Relaxed structures from a DFT study of C in place of N at the 180° domain wall on (21-30) in wurtzite AlN

They can include metastable forms and reference structures, such as a clean host or a free molecule. Learned potentials proposed many of the starting structures, and made any amorphous part.

The defect with the wall at one place (Al162CN161, charge -1), relaxed in r2SCAN+rVV10:
324
Lattice="14.9181 0 0 0 8.2116 0 -0.0002 2.931 27.5021" pbc="T T T"
N 2.644 0.241 0.377
N 7.615 0.241 0.375
N 12.588 0.242 0.375
Al 4.558 0.254 0.383
Al 9.53 0.254 0.38
Al 14.502 0.254 0.382
N 0.156 1.986 0.715
Al 2.071 1.972 0.72
N 5.128 1.986 0.716
Al 7.043 1.971 0.718
N 10.1 1.986 0.714
Al 12.015 1.972 0.717
N 2.638 5.527 1.398
Al 4.558 5.531 1.408
N 7.61 5.527 1.396
Al 9.53 5.53 1.405
N 12.582 5.528 1.395
Al 14.503 5.531 1.406
N 0.168 7.28 1.71
Al 2.055 7.274 1.705
N 5.14 7.28 1.713
Al 7.027 7.273 1.704
N 10.112 7.28 1.71
Al 11.999 7.274 1.701
N 2.651 2.591 2.39
Al 4.541 2.59 2.387
N 7.623 2.591 2.389
Al 9.513 2.589 2.384
N 12.596 2.591 2.386
Al 14.487 2.59 2.385
N 0.164 4.343 2.727
Al 2.056 4.348 2.725
N 5.137 4.343 2.73
Al 7.028 4.347 2.724
N 10.109 4.342 2.727
Al 12.001 4.347 2.722
N 2.645 7.867 3.401
Al 4.541 7.869 3.41
N 7.617 7.867 3.4
Al 9.514 7.869 3.406
N 12.59 7.868 3.396
Al 14.487 7.87 3.406
N 0.159 1.416 3.738
Al 2.057 1.414 3.746
N 5.131 1.416 3.742
Al 7.029 1.413 3.745
N 10.104 1.416 3.738
Al 12.002 1.414 3.742
N 2.645 4.931 4.419
Al 4.541 4.932 4.427
N 7.617 4.931 4.418
Al 9.514 4.931 4.423
N 12.59 4.932 4.415
Al 14.487 4.932 4.423
N 0.159 6.693 4.748
Al 2.057 6.693 4.758
N 5.13 6.692 4.756
Al 7.029 6.692 4.758
N 10.102 6.691 4.751
Al 12.002 6.692 4.752
N 2.645 2.001 5.434
Al 4.541 2 5.44
N 7.616 2 5.433
Al 9.514 2 5.435
N 12.589 2.001 5.428
Al 14.488 2.002 5.435
N 0.158 3.759 5.769
Al 2.055 3.76 5.779
N 5.13 3.759 5.775
Al 7.027 3.76 5.777
N 10.103 3.759 5.769
Al 12.001 3.76 5.773
N 2.644 7.279 6.447
N 7.615 7.278 6.447
Al 9.513 7.278 6.45
N 12.588 7.28 6.439
Al 14.487 7.281 6.446
Al 4.541 7.278 6.457
N 0.157 0.828 6.78
Al 2.055 0.827 6.793
N 5.13 0.826 6.788
Al 7.027 0.826 6.792
N 10.102 0.825 6.782
Al 12 0.827 6.786
N 2.643 4.345 7.466
Al 4.54 4.345 7.475
N 7.616 4.345 7.465
Al 9.514 4.345 7.468
N 12.588 4.346 7.458
Al 14.488 4.347 7.469
N 0.158 6.107 7.785
Al 2.055 6.106 7.811
N 5.13 6.105 7.805
Al 7.027 6.105 7.809
N 10.1 6.104 7.795
Al 11.998 6.105 7.798
N 2.644 1.413 8.479
Al 4.54 1.412 8.49
N 7.616 1.413 8.478
Al 9.514 1.412 8.482
N 12.588 1.413 8.47
Al 14.487 1.416 8.481
N 0.155 3.174 8.814
Al 2.052 3.173 8.83
N 5.13 3.171 8.821
Al 7.026 3.172 8.826
N 10.103 3.17 8.811
Al 12.003 3.172 8.822
N 2.648 6.691 9.496
Al 4.544 6.689 9.511
N 7.616 6.692 9.496
Al 9.514 6.69 9.499
N 12.584 6.692 9.477
Al 14.485 6.693 9.486
N 0.157 8.449 9.816
Al 11.997 8.448 9.827
Al 2.054 8.45 9.84
N 5.133 8.452 9.836
Al 7.027 8.452 9.838
N 10.1 8.45 9.827
N 2.646 3.756 10.515
Al 4.543 3.758 10.524
N 7.618 3.755 10.51
Al 9.514 3.758 10.511
N 12.585 3.757 10.507
Al 14.488 3.766 10.524
N 0.155 5.529 10.814
N 10.096 5.514 10.839
Al 11.993 5.518 10.839
Al 2.046 5.516 10.862
N 5.141 5.515 10.856
Al 7.036 5.514 10.858
N 2.655 9.039 11.526
Al 4.544 9.035 11.543
N 7.624 9.039 11.524
Al 9.513 9.035 11.532
N 12.584 9.038 11.508
Al 14.479 9.035 11.519
N 0.156 2.56 11.842
Al 2.043 2.582 11.883
N 5.149 2.58 11.869
Al 7.039 2.583 11.88
N 10.099 2.579 11.851
Al 11.99 2.575 11.865
N 2.667 6.104 12.542
N 7.647 6.099 12.547
N 12.564 6.127 12.503
Al 14.469 6.118 12.541
Al 4.538 6.107 12.562
Al 9.544 6.101 12.562
N 0.144 7.879 12.841
Al 12.008 7.856 12.845
Al 2.057 7.843 12.85
Al 7.058 7.847 12.855
N 5.139 7.853 12.86
N 10.085 7.864 12.86
N 12.533 3.124 13.543
N 2.661 3.182 13.537
Al 4.554 3.203 13.541
N 7.641 3.188 13.543
Al 9.573 3.203 13.546
Al 14.479 3.167 13.54
C 0.053 4.93 13.906
Al 1.993 4.911 13.876
N 5.149 4.927 13.88
Al 7.057 4.916 13.879
N 10.15 4.93 13.879
Al 12.148 4.917 13.89
Al 0.247 8.434 14.641
N 2.17 8.444 14.633
N 12.109 8.424 14.64
Al 5.235 8.464 14.637
N 7.153 8.452 14.635
Al 10.203 8.453 14.642
Al 12.681 1.944 14.981
N 14.583 1.941 14.988
Al 2.738 1.969 14.966
N 4.664 1.982 14.976
Al 7.73 1.972 14.972
N 9.64 1.978 14.98
Al 0.247 5.524 15.684
N 2.204 5.528 15.679
Al 5.22 5.525 15.659
N 7.147 5.524 15.661
Al 10.226 5.52 15.651
N 12.124 5.522 15.686
Al 2.76 7.267 15.962
N 4.655 7.282 15.973
Al 7.735 7.267 15.961
N 9.618 7.269 15.976
Al 12.72 7.262 15.973
N 14.597 7.29 16.016
Al 0.267 2.588 16.632
N 2.165 2.586 16.65
Al 5.248 2.585 16.641
N 7.141 2.586 16.65
Al 10.224 2.586 16.645
N 12.111 2.582 16.661
Al 2.758 4.345 16.982
N 4.657 4.335 16.997
Al 7.734 4.345 16.978
N 9.624 4.339 16.99
Al 12.718 4.339 16.992
N 14.6 4.331 17.041
Al 0.279 7.875 17.68
N 2.178 7.869 17.675
Al 5.245 7.867 17.663
N 7.143 7.864 17.666
Al 10.221 7.863 17.663
N 12.114 7.865 17.675
Al 2.757 9.627 18
N 4.658 9.626 18.008
Al 7.732 9.622 18
N 9.628 9.622 18.008
Al 12.711 9.621 18.007
N 14.606 9.631 18.021
Al 0.279 4.928 18.7
N 2.177 4.928 18.697
Al 5.247 4.928 18.68
N 7.144 4.928 18.684
Al 10.22 4.928 18.677
N 12.114 4.928 18.695
Al 2.76 6.69 19.015
N 4.66 6.689 19.022
Al 7.73 6.689 19.013
N 9.628 6.688 19.022
Al 12.707 6.688 19.017
N 14.606 6.691 19.037
Al 0.274 10.215 19.701
N 2.174 10.212 19.706
Al 5.245 10.209 19.695
N 7.143 10.209 19.7
Al 10.22 10.208 19.694
N 12.116 10.21 19.706
Al 2.762 3.758 20.038
N 4.66 3.757 20.043
Al 7.732 3.757 20.031
N 9.629 3.756 20.039
Al 12.707 3.758 20.038
N 14.603 3.758 20.06
Al 0.275 7.279 20.718
N 2.174 7.277 20.72
Al 5.246 7.276 20.709
N 7.144 7.276 20.715
Al 10.219 7.276 20.709
N 12.116 7.277 20.719
Al 7.732 9.036 21.048
Al 2.76 9.037 21.051
N 4.659 9.036 21.056
N 9.63 9.035 21.055
Al 12.706 9.036 21.051
N 14.604 9.038 21.063
Al 0.275 4.345 21.738
N 2.173 4.345 21.738
Al 5.247 4.343 21.728
N 7.144 4.344 21.731
Al 10.218 4.343 21.726
N 12.115 4.344 21.736
Al 2.76 6.104 22.067
N 4.659 6.103 22.07
Al 7.732 6.103 22.064
N 9.629 6.103 22.069
Al 12.705 6.103 22.067
N 14.603 6.104 22.077
Al 0.272 9.624 22.75
Al 5.245 9.622 22.746
N 7.144 9.623 22.748
Al 10.217 9.622 22.745
N 2.172 9.623 22.752
N 12.116 9.623 22.751
Al 2.761 3.172 23.082
N 4.658 3.171 23.087
Al 7.733 3.171 23.078
N 9.629 3.171 23.085
Al 12.705 3.171 23.081
N 14.602 3.172 23.093
Al 0.273 6.691 23.762
N 2.171 6.688 23.765
Al 5.245 6.69 23.758
N 7.143 6.687 23.762
Al 10.217 6.69 23.757
N 12.115 6.688 23.764
Al 2.76 8.446 24.096
N 4.657 8.448 24.104
Al 7.733 8.445 24.094
N 9.629 8.448 24.103
Al 12.705 8.446 24.096
N 14.602 8.448 24.107
Al 0.273 3.756 24.784
N 2.165 3.761 24.778
Al 5.246 3.756 24.78
N 7.137 3.76 24.774
Al 10.218 3.756 24.779
N 12.109 3.761 24.777
Al 2.761 5.514 25.119
N 4.652 5.513 25.115
Al 7.733 5.514 25.116
N 9.623 5.513 25.114
Al 12.706 5.514 25.118
N 14.597 5.513 25.118
Al 0.275 9.042 25.802
N 2.162 9.035 25.794
Al 5.247 9.042 25.8
N 7.134 9.034 25.791
Al 10.22 9.042 25.799
N 12.106 9.035 25.793
Al 2.745 10.784 26.099
N 4.665 10.788 26.108
Al 7.716 10.784 26.096
N 9.636 10.787 26.106
Al 12.689 10.784 26.097
N 14.61 10.787 26.109
Al 0.259 6.132 26.786
N 2.175 6.118 26.79
Al 5.231 6.132 26.785
N 7.146 6.117 26.788
Al 10.203 6.132 26.784
N 12.118 6.118 26.788
Al 7.716 7.85 27.121
Al 12.69 7.85 27.121
Al 2.745 7.85 27.123
N 4.66 7.863 27.13
N 9.631 7.862 27.127
N 14.604 7.862 27.129

The defect with the wall at one place (Al162CN161, charge -1), relaxed in r2SCAN+rVV10:
324
Lattice="14.9181 0 0 0 8.2116 0 -0.0002 2.931 27.5021" pbc="T T T"
N 2.644 0.241 0.376
N 7.615 0.241 0.374
N 12.587 0.242 0.374
Al 4.558 0.254 0.383
Al 9.529 0.254 0.38
Al 14.502 0.254 0.382
N 0.156 1.986 0.715
Al 2.071 1.972 0.72
N 5.128 1.986 0.716
Al 7.043 1.972 0.719
N 10.099 1.986 0.714
Al 12.015 1.972 0.717
N 2.638 5.527 1.398
Al 4.558 5.531 1.408
N 7.609 5.527 1.397
Al 9.53 5.53 1.406
N 12.582 5.528 1.396
Al 14.503 5.531 1.407
N 0.168 7.28 1.71
Al 2.055 7.274 1.704
N 5.141 7.28 1.713
Al 7.027 7.273 1.704
N 10.112 7.28 1.709
Al 11.999 7.274 1.701
N 2.651 2.591 2.39
Al 4.541 2.589 2.388
N 7.623 2.59 2.389
Al 9.513 2.589 2.385
N 12.596 2.591 2.387
Al 14.487 2.59 2.385
N 0.165 4.343 2.727
Al 2.056 4.347 2.726
N 5.137 4.343 2.731
Al 7.028 4.347 2.725
N 10.109 4.342 2.727
Al 12.001 4.347 2.722
N 2.646 7.867 3.4
Al 4.542 7.869 3.41
N 7.617 7.867 3.4
Al 9.513 7.869 3.406
N 12.59 7.867 3.396
Al 14.487 7.87 3.405
N 0.159 1.416 3.738
Al 2.057 1.413 3.746
N 5.131 1.416 3.743
Al 7.029 1.413 3.746
N 10.104 1.415 3.738
Al 12.002 1.413 3.742
N 2.645 4.931 4.42
Al 4.541 4.931 4.428
N 7.617 4.931 4.419
Al 9.514 4.931 4.423
N 12.59 4.931 4.415
Al 14.487 4.932 4.424
N 0.159 6.692 4.748
Al 2.058 6.693 4.758
N 5.131 6.692 4.756
Al 7.029 6.692 4.758
N 10.102 6.691 4.75
Al 12.002 6.692 4.752
N 2.645 2 5.434
Al 4.542 2 5.441
N 7.617 2 5.434
Al 9.514 1.999 5.436
N 12.589 2 5.428
Al 14.488 2.001 5.435
N 0.158 3.759 5.769
Al 2.056 3.76 5.779
N 5.13 3.759 5.775
Al 7.028 3.759 5.778
N 10.103 3.758 5.769
Al 12.001 3.759 5.773
N 2.645 7.279 6.447
N 7.615 7.278 6.447
Al 9.513 7.278 6.449
N 12.588 7.279 6.438
Al 14.487 7.28 6.445
Al 4.541 7.278 6.456
N 0.157 0.827 6.78
Al 2.055 0.827 6.795
N 5.13 0.826 6.789
Al 7.027 0.826 6.793
N 10.102 0.825 6.783
Al 12.001 0.826 6.787
N 2.644 4.345 7.466
Al 4.54 4.345 7.476
N 7.616 4.344 7.465
Al 9.514 4.343 7.469
N 12.589 4.345 7.458
Al 14.488 4.346 7.469
N 0.159 6.106 7.783
Al 2.055 6.106 7.809
N 5.131 6.104 7.803
Al 7.027 6.104 7.808
N 10.1 6.104 7.794
Al 11.999 6.104 7.796
N 2.644 1.413 8.48
Al 4.54 1.412 8.491
N 7.616 1.412 8.48
Al 9.515 1.411 8.483
N 12.588 1.413 8.472
Al 14.488 1.416 8.482
N 0.156 3.174 8.815
Al 2.053 3.173 8.832
N 5.13 3.172 8.823
Al 7.027 3.172 8.828
N 10.103 3.17 8.813
Al 12.003 3.172 8.822
N 2.649 6.691 9.493
Al 4.543 6.689 9.508
N 7.617 6.691 9.493
Al 9.513 6.689 9.496
N 12.584 6.692 9.473
Al 14.484 6.692 9.482
N 0.158 8.447 9.816
Al 2.055 8.449 9.843
N 5.134 8.45 9.836
Al 7.029 8.45 9.841
N 10.1 8.448 9.828
Al 11.999 8.446 9.831
N 2.647 3.759 10.517
Al 4.544 3.758 10.528
N 7.619 3.756 10.513
Al 9.516 3.756 10.516
N 12.586 3.759 10.508
Al 14.49 3.764 10.529
N 0.156 5.53 10.81
N 10.096 5.515 10.836
Al 11.993 5.521 10.837
Al 2.047 5.521 10.861
N 5.142 5.518 10.853
Al 7.038 5.518 10.858
N 2.652 9.033 11.528
Al 4.545 9.036 11.537
N 7.619 9.031 11.528
Al 9.515 9.034 11.529
N 12.582 9.032 11.511
Al 14.482 9.036 11.515
N 0.156 2.561 11.845
Al 2.046 2.581 11.877
N 5.143 2.583 11.873
Al 7.038 2.581 11.874
N 10.097 2.579 11.858
Al 11.994 2.574 11.86
N 2.664 6.108 12.54
N 7.645 6.103 12.546
N 12.561 6.132 12.498
Al 14.471 6.112 12.531
Al 4.54 6.099 12.558
Al 9.549 6.092 12.558
N 0.159 7.883 12.859
Al 2.046 7.853 12.889
N 5.149 7.857 12.885
Al 7.038 7.854 12.892
N 10.103 7.865 12.881
Al 11.995 7.863 12.88
N 12.565 3.111 13.551
Al 14.471 3.144 13.571
N 2.665 3.164 13.563
Al 4.537 3.179 13.575
N 7.65 3.17 13.565
Al 9.549 3.183 13.574
C 0.045 4.925 13.898
Al 1.991 4.917 13.867
N 5.143 4.92 13.874
Al 7.056 4.917 13.871
N 10.149 4.918 13.871
Al 12.162 4.917 13.88
N 12.58 8.436 14.563
Al 14.505 8.443 14.556
N 2.648 8.463 14.558
Al 4.558 8.48 14.554
N 7.618 8.46 14.563
Al 9.533 8.471 14.559
N 0.148 1.952 14.913
Al 2.056 1.984 14.886
N 5.144 1.997 14.899
Al 7.057 1.985 14.892
N 10.097 1.987 14.911
Al 12.016 1.96 14.895
Al 10.229 5.521 15.639
Al 0.245 5.53 15.675
N 2.196 5.525 15.673
Al 5.221 5.529 15.65
N 7.142 5.516 15.655
N 12.121 5.514 15.679
Al 2.744 7.249 15.993
Al 7.719 7.243 15.992
Al 12.703 7.239 16.006
N 4.669 7.268 15.992
N 9.633 7.252 15.992
N 14.606 7.277 16.034
Al 0.252 2.597 16.674
N 2.178 2.593 16.674
Al 5.233 2.595 16.676
N 7.154 2.591 16.676
Al 10.207 2.594 16.68
N 12.125 2.586 16.678
Al 2.759 4.342 16.976
N 4.653 4.342 16.994
Al 7.737 4.339 16.974
N 9.622 4.344 16.987
Al 12.72 4.333 16.987
N 14.598 4.338 17.04
Al 0.28 7.875 17.675
N 2.173 7.874 17.678
Al 5.247 7.867 17.657
N 7.139 7.867 17.67
Al 10.221 7.861 17.656
N 12.108 7.867 17.68
Al 2.758 9.63 17.996
N 4.654 9.622 18.01
Al 7.734 9.623 17.996
N 9.624 9.617 18.011
Al 12.71 9.622 18.001
N 14.599 9.626 18.025
Al 0.28 4.934 18.7
N 2.177 4.933 18.694
Al 5.247 4.934 18.679
N 7.144 4.932 18.681
Al 10.22 4.933 18.676
N 12.114 4.931 18.691
Al 2.761 6.692 19.019
N 4.66 6.693 19.023
Al 7.731 6.689 19.017
N 9.627 6.691 19.023
Al 12.708 6.689 19.022
N 14.605 6.695 19.039
Al 0.275 10.214 19.705
N 2.173 10.211 19.706
Al 5.246 10.209 19.697
N 7.143 10.207 19.701
Al 10.22 10.207 19.697
N 12.116 10.209 19.706
Al 2.761 3.759 20.035
N 4.66 3.758 20.039
Al 7.731 3.757 20.028
N 9.629 3.756 20.035
Al 12.706 3.758 20.034
N 14.603 3.759 20.057
Al 0.274 7.28 20.719
N 2.173 7.279 20.722
Al 5.245 7.277 20.71
N 7.143 7.277 20.716
Al 10.219 7.277 20.709
N 12.116 7.278 20.721
Al 7.732 9.037 21.049
Al 2.759 9.039 21.051
N 4.658 9.037 21.057
N 9.629 9.036 21.057
Al 12.706 9.037 21.052
N 14.604 9.039 21.064
Al 0.274 4.345 21.736
N 2.173 4.345 21.736
Al 5.246 4.344 21.726
N 7.144 4.344 21.729
Al 10.218 4.343 21.724
N 12.114 4.345 21.734
Al 2.76 6.104 22.067
N 4.658 6.103 22.071
Al 7.732 6.103 22.064
N 9.629 6.103 22.069
Al 12.705 6.103 22.067
N 14.603 6.104 22.078
Al 5.244 9.623 22.747
N 7.143 9.623 22.749
Al 10.217 9.623 22.746
Al 0.272 9.624 22.751
N 2.171 9.624 22.753
N 12.115 9.623 22.752
Al 2.761 3.173 23.081
N 4.657 3.172 23.086
Al 7.732 3.172 23.077
N 9.629 3.172 23.084
Al 12.705 3.172 23.08
N 14.602 3.173 23.093
Al 0.272 6.691 23.763
N 2.17 6.688 23.766
Al 5.245 6.69 23.758
N 7.143 6.687 23.762
Al 10.217 6.69 23.757
N 12.115 6.688 23.764
Al 2.76 8.446 24.097
N 4.657 8.448 24.105
Al 7.732 8.446 24.094
N 9.629 8.448 24.103
Al 12.705 8.446 24.096
N 14.602 8.449 24.107
Al 0.273 3.757 24.783
N 2.165 3.761 24.778
Al 5.246 3.756 24.78
N 7.137 3.761 24.774
Al 10.217 3.756 24.778
N 12.109 3.761 24.776
Al 2.761 5.515 25.119
N 4.652 5.513 25.115
Al 7.733 5.514 25.117
N 9.623 5.513 25.114
Al 12.705 5.514 25.118
N 14.596 5.513 25.118
Al 0.275 9.042 25.802
N 2.162 9.035 25.794
Al 5.247 9.042 25.8
N 7.134 9.035 25.792
Al 10.219 9.042 25.799
N 12.106 9.035 25.793
Al 2.744 10.785 26.099
N 4.665 10.788 26.108
Al 7.716 10.784 26.096
N 9.636 10.788 26.106
Al 12.689 10.785 26.097
N 14.609 10.788 26.109
Al 0.259 6.132 26.787
N 2.174 6.118 26.79
Al 5.231 6.132 26.786
N 7.146 6.117 26.788
Al 10.203 6.132 26.784
N 12.118 6.118 26.788
Al 7.716 7.85 27.121
Al 12.689 7.85 27.121
Al 2.745 7.85 27.123
N 4.66 7.863 27.13
N 9.63 7.862 27.128
N 14.604 7.862 27.129

The defect with the wall at one place (Al162CN161, charge -1), relaxed in r2SCAN+rVV10:
324
Lattice="14.9181 0 0 0 8.2116 0 -0.0002 2.931 27.5021" pbc="T T T"
N 2.643 0.241 0.376
N 7.614 0.241 0.376
N 12.588 0.242 0.375
Al 4.557 0.254 0.382
Al 9.529 0.253 0.381
Al 14.503 0.254 0.382
N 0.156 1.986 0.715
Al 2.071 1.972 0.719
N 5.127 1.986 0.716
Al 7.042 1.972 0.719
N 10.1 1.985 0.715
Al 12.015 1.972 0.718
N 2.638 5.527 1.397
Al 4.558 5.53 1.407
N 7.61 5.527 1.397
Al 9.53 5.53 1.406
N 12.583 5.528 1.396
Al 14.504 5.531 1.406
N 0.169 7.28 1.71
Al 2.055 7.274 1.704
N 5.141 7.28 1.712
Al 7.027 7.273 1.704
N 10.113 7.28 1.71
Al 12 7.273 1.702
N 2.652 2.591 2.39
Al 4.542 2.589 2.388
N 7.623 2.59 2.389
Al 9.514 2.589 2.386
N 12.597 2.591 2.388
Al 14.488 2.59 2.386
N 0.166 4.343 2.727
Al 2.057 4.347 2.725
N 5.138 4.343 2.73
Al 7.029 4.347 2.725
N 10.11 4.342 2.727
Al 12.002 4.347 2.723
N 2.647 7.867 3.4
Al 4.543 7.869 3.41
N 7.619 7.867 3.4
Al 9.515 7.869 3.407
N 12.592 7.867 3.397
Al 14.489 7.87 3.406
N 0.161 1.416 3.739
Al 2.058 1.413 3.747
N 5.133 1.416 3.742
Al 7.031 1.413 3.746
N 10.105 1.415 3.74
Al 12.004 1.413 3.744
N 2.647 4.931 4.419
Al 4.543 4.931 4.427
N 7.619 4.931 4.418
Al 9.516 4.931 4.424
N 12.592 4.931 4.416
Al 14.49 4.932 4.424
N 0.161 6.692 4.749
Al 2.06 6.692 4.758
N 5.133 6.691 4.755
Al 7.032 6.692 4.758
N 10.105 6.691 4.751
Al 12.005 6.692 4.754
N 2.647 2 5.434
Al 4.544 1.999 5.441
N 7.619 1.999 5.434
Al 9.517 1.999 5.437
N 12.592 2 5.43
Al 14.491 2.001 5.436
N 0.161 3.759 5.769
Al 2.058 3.759 5.779
N 5.133 3.759 5.774
Al 7.031 3.759 5.778
N 10.106 3.758 5.77
Al 12.005 3.759 5.774
N 2.648 7.278 6.447
N 7.619 7.278 6.447
N 12.592 7.279 6.441
Al 14.491 7.28 6.447
Al 4.544 7.277 6.456
Al 9.517 7.277 6.451
N 0.161 0.827 6.782
Al 2.058 0.826 6.795
N 5.134 0.826 6.789
Al 7.031 0.825 6.794
N 10.106 0.825 6.784
Al 12.005 0.826 6.79
N 2.647 4.345 7.466
Al 4.544 4.344 7.475
N 7.62 4.344 7.464
Al 9.518 4.344 7.469
N 12.593 4.345 7.46
Al 14.492 4.346 7.47
N 0.162 6.106 7.787
Al 2.058 6.105 7.811
N 5.135 6.104 7.803
Al 7.032 6.104 7.809
N 10.105 6.104 7.796
Al 12.004 6.104 7.8
N 2.648 1.413 8.481
Al 4.544 1.411 8.491
N 7.621 1.412 8.48
Al 9.519 1.411 8.484
N 12.592 1.412 8.474
Al 14.493 1.414 8.484
N 0.16 3.173 8.815
Al 2.057 3.173 8.832
N 5.135 3.171 8.82
Al 7.031 3.171 8.825
N 10.109 3.17 8.813
Al 12.009 3.172 8.823
N 2.652 6.69 9.494
Al 4.547 6.689 9.507
N 7.623 6.691 9.493
Al 9.52 6.69 9.497
N 12.589 6.691 9.48
Al 14.49 6.691 9.487
N 0.162 8.447 9.819
Al 2.059 8.448 9.845
N 5.138 8.449 9.837
Al 7.033 8.45 9.841
N 10.106 8.449 9.83
Al 12.005 8.447 9.834
N 2.651 3.758 10.516
Al 4.547 3.757 10.524
N 7.626 3.756 10.509
Al 9.522 3.756 10.513
N 12.592 3.758 10.508
Al 14.497 3.763 10.528
N 0.16 5.528 10.815
N 5.15 5.515 10.849
N 10.103 5.515 10.84
Al 12.004 5.519 10.847
Al 2.054 5.52 10.867
Al 7.044 5.516 10.856
N 2.655 9.035 11.53
Al 4.549 9.036 11.541
N 7.626 9.034 11.528
Al 9.523 9.035 11.533
N 12.586 9.032 11.518
Al 14.49 9.032 11.523
N 0.16 2.561 11.844
Al 2.052 2.585 11.88
N 5.15 2.584 11.867
Al 7.043 2.584 11.869
N 10.103 2.583 11.858
Al 12.003 2.578 11.863
N 2.683 6.107 12.536
Al 4.558 6.102 12.549
N 7.639 6.099 12.545
Al 9.543 6.099 12.55
N 12.562 6.116 12.519
Al 14.485 6.098 12.545
Al 2.052 7.848 12.883
N 0.158 7.879 12.867
N 5.15 7.862 12.889
Al 7.043 7.857 12.885
N 10.102 7.867 12.887
Al 12.002 7.859 12.878
N 12.565 3.133 13.554
N 2.684 3.157 13.561
Al 4.555 3.166 13.57
N 7.644 3.172 13.559
Al 9.542 3.173 13.568
Al 14.481 3.154 13.568
C 0.133 4.918 13.904
Al 2.033 4.925 13.909
N 5.163 4.923 13.901
Al 7.048 4.926 13.905
N 10.139 4.925 13.899
Al 12.069 4.921 13.905
N 2.657 8.442 14.582
N 7.636 8.447 14.579
N 12.591 8.43 14.581
Al 14.486 8.422 14.585
Al 4.543 8.452 14.588
Al 9.519 8.454 14.589
N 0.141 1.946 14.902
Al 2.056 1.984 14.875
N 5.144 1.983 14.894
Al 7.06 1.985 14.884
N 10.091 1.986 14.904
Al 12.017 1.971 14.888
N 2.684 5.544 15.584
Al 4.571 5.547 15.57
N 7.635 5.53 15.576
Al 9.562 5.538 15.572
N 12.535 5.524 15.62
Al 14.483 5.535 15.583
Al 2.052 7.252 15.905
N 5.151 7.277 15.915
Al 7.06 7.262 15.909
N 10.091 7.282 15.928
Al 12.01 7.259 15.92
N 0.14 7.279 15.953
Al 0.243 2.604 16.658
N 2.166 2.592 16.664
Al 5.237 2.595 16.666
N 7.153 2.585 16.67
Al 10.202 2.594 16.675
N 12.11 2.575 16.676
Al 2.747 4.323 16.996
N 4.671 4.324 17.01
Al 7.723 4.319 17.005
N 9.635 4.327 17.018
Al 12.677 4.311 17.025
N 14.578 4.321 17.05
Al 0.255 7.882 17.705
N 2.177 7.875 17.694
Al 5.23 7.874 17.689
N 7.152 7.873 17.695
Al 10.197 7.876 17.702
N 12.113 7.873 17.704
Al 2.754 9.623 17.983
N 4.646 9.624 18.003
Al 7.732 9.619 17.995
N 9.616 9.625 18.016
Al 12.707 9.616 17.998
N 14.59 9.63 18.017
Al 0.269 4.933 18.683
N 2.164 4.936 18.683
Al 5.246 4.932 18.672
N 7.137 4.935 18.685
Al 10.215 4.933 18.682
N 12.099 4.934 18.705
Al 2.756 6.693 19.008
N 4.651 6.687 19.023
Al 7.728 6.692 19.015
N 9.618 6.687 19.032
Al 12.702 6.69 19.018
N 14.593 6.69 19.037
Al 0.271 10.218 19.698
N 2.169 10.214 19.697
Al 5.239 10.213 19.694
N 7.137 10.212 19.699
Al 10.217 10.214 19.702
N 12.112 10.213 19.706
Al 2.754 3.76 20.03
N 4.654 3.761 20.038
Al 7.726 3.758 20.034
N 9.622 3.759 20.044
Al 12.703 3.758 20.042
N 14.6 3.762 20.054
Al 0.271 7.278 20.718
N 2.168 7.276 20.717
Al 5.241 7.276 20.711
N 7.138 7.276 20.718
Al 10.216 7.277 20.717
N 12.111 7.277 20.723
Al 2.753 9.038 21.044
Al 7.725 9.037 21.047
Al 12.701 9.037 21.05
N 4.653 9.037 21.052
N 9.624 9.037 21.057
N 14.601 9.039 21.058
Al 0.27 4.346 21.733
N 2.169 4.346 21.732
Al 5.24 4.344 21.726
N 7.138 4.345 21.732
Al 10.214 4.344 21.73
N 12.111 4.346 21.739
Al 2.755 6.105 22.065
N 4.653 6.104 22.07
Al 7.727 6.104 22.066
N 9.624 6.103 22.073
Al 12.701 6.104 22.069
N 14.599 6.105 22.077
Al 0.269 9.624 22.747
N 2.168 9.624 22.748
Al 5.239 9.623 22.743
N 7.139 9.623 22.748
Al 10.213 9.623 22.747
N 12.112 9.624 22.751
Al 2.757 3.172 23.077
N 4.653 3.172 23.085
Al 7.728 3.172 23.078
N 9.624 3.172 23.087
Al 12.703 3.172 23.082
N 14.599 3.173 23.091
Al 0.27 6.691 23.762
N 2.167 6.688 23.764
Al 5.241 6.691 23.758
N 7.139 6.688 23.764
Al 10.214 6.69 23.76
N 12.112 6.688 23.766
Al 2.757 8.447 24.094
N 4.654 8.449 24.102
Al 7.729 8.446 24.094
N 9.626 8.448 24.104
Al 12.703 8.446 24.096
N 14.6 8.449 24.105
Al 0.271 3.757 24.782
N 2.163 3.761 24.775
Al 5.243 3.756 24.779
N 7.134 3.761 24.775
Al 10.215 3.756 24.78
N 12.107 3.761 24.778
Al 2.759 5.515 25.118
N 4.649 5.513 25.115
Al 7.73 5.514 25.117
N 9.621 5.513 25.116
Al 12.704 5.514 25.119
N 14.595 5.513 25.117
Al 0.273 9.042 25.8
N 2.16 9.035 25.792
Al 5.245 9.042 25.799
N 7.132 9.035 25.792
Al 10.218 9.042 25.8
N 12.104 9.035 25.793
Al 2.743 10.785 26.097
N 4.663 10.788 26.107
Al 7.714 10.785 26.097
N 9.634 10.787 26.107
Al 12.688 10.785 26.098
N 14.608 10.788 26.108
Al 0.258 6.132 26.786
N 2.173 6.118 26.789
Al 5.229 6.132 26.785
N 7.145 6.118 26.789
Al 10.202 6.132 26.785
N 12.117 6.119 26.789
Al 7.715 7.85 27.122
Al 2.744 7.851 27.122
N 4.658 7.863 27.128
N 9.63 7.862 27.128
Al 12.689 7.85 27.122
N 14.604 7.863 27.128
